Relaxed surfaces of BiGeTe3 (P-31m)

Miller indices refer to the conventional cell with roughly a = 7.4 Å, c = 7.3 Å. A slab's termination, or an adsorbate's site, needn't be the most stable one. Unless it was free, the lattice is the bulk crystal's, which may come from another functional.

A (0001) slab (4 Bi, 4 Ge and 12 Te atoms), relaxed in r2SCAN+rVV10:
20
Lattice="7.3587 0 0 -3.6793 6.3728 0 0 0 25.7385" pbc="T T F"
Te 4.902 0 7.219
Te 1.228 2.127 7.219
Te -2.451 4.245 7.219
Ge 0 0 8.034
Bi 3.679 2.124 9.221
Bi 0 4.249 9.221
Ge 0 0 10.443
Te 2.465 0 11.238
Te -1.233 2.135 11.238
Te 2.447 4.238 11.238
Te 4.893 0 14.501
Te 1.233 2.135 14.501
Te -2.447 4.238 14.501
Ge 0 0 15.295
Bi 3.679 2.124 16.517
Bi 0 4.249 16.517
Ge 0 0 17.704
Te 2.456 0 18.52
Te -1.228 2.127 18.52
Te 2.451 4.245 18.52
